Computed properties of Ti5FeSn2O (Cm)

Ti5FeSn2O was modelled from Ti6Sn2O (P-3m1; itself a constructed crystal) by replacing 16.7% of the Ti by Cr in an ordered pattern, then replacing Cr by Fe.

How was it computed?
We optimised the atoms and lattice with plane-wave r2SCAN in our DFT code, keeping the symmetry. For comparison we relaxed it with PBEsol (our DFT code) and the machine-learned potential SevenNet-0.

Computing times, on virtual CPUs of a shared Intel Xeon server
Method | k-points | One run
r2SCAN (our DFT code) | 6×6×7 | 2 min on 6 CPUs
r2SCAN (VASP) | 6×6×7 | not given
PBEsol (our DFT code) | 6×6×7 | 2.1 min on 2 CPUs
HSE06 (VASP) | 3×3×4 | not given
SevenNet-0 | n/a | under 1 s on 1 CPU
One run is the wall time to compute the 9-atom cell from scratch, at fixed geometry with those k-points, plus any analysis of its bands, orbitals and charges, which differs between methods.

r2SCAN tends to overstate a metal's moments. Bulk Ti5FeSn2O was computed with parallel spins. At its relaxed geometry under PBEsol, the lower of two antiparallel starts ends within 15 meV per magnetic atom, so the true order is left open. That test may not hold for r2SCAN, which finds much larger moments.

Where are the atoms?
The crystal is monoclinic (Cm). Its primitive cell in POSCAR format:
Ti5FeSn2O
1.0
5.8171 0.0847 0.0812
-2.8352 5.0801 -0.0812
0.0624 -0.036 4.7489
O Fe Ti Sn
1 1 5 2
Direct
0.9965 0.0035 0.9927
0.1624 0.8376 0.2872
0.8379 0.1621 0.7263
0.1516 0.3284 0.2552
0.8478 0.6676 0.7411
0.6716 0.8484 0.2552
0.3324 0.1522 0.7411
0.3383 0.6617 0.7599
0.6614 0.3386 0.2415

What does the calculation predict?
Formation energy (eV/atom): r2SCAN gives −0.832, PBEsol gives −0.829
Spin moment per atom (μB): r2SCAN gives 0.37, PBEsol gives 0.27
Volume per atom (Å³): r2SCAN gives 15.72, PBEsol gives 15.16, SevenNet-0 gives 15.66
Bulk modulus (GPa): SevenNet-0 gives 119

It has no band gap in r2SCAN, and the states at the Fermi level are mainly Ti d. The hybrid HSE06 in our DFT code has no result, as its electronic state failed the program's own checks.

What is known of its stability?
At 0 K, SevenNet-0 finds no imaginary vibration in a supercell of 72 atoms.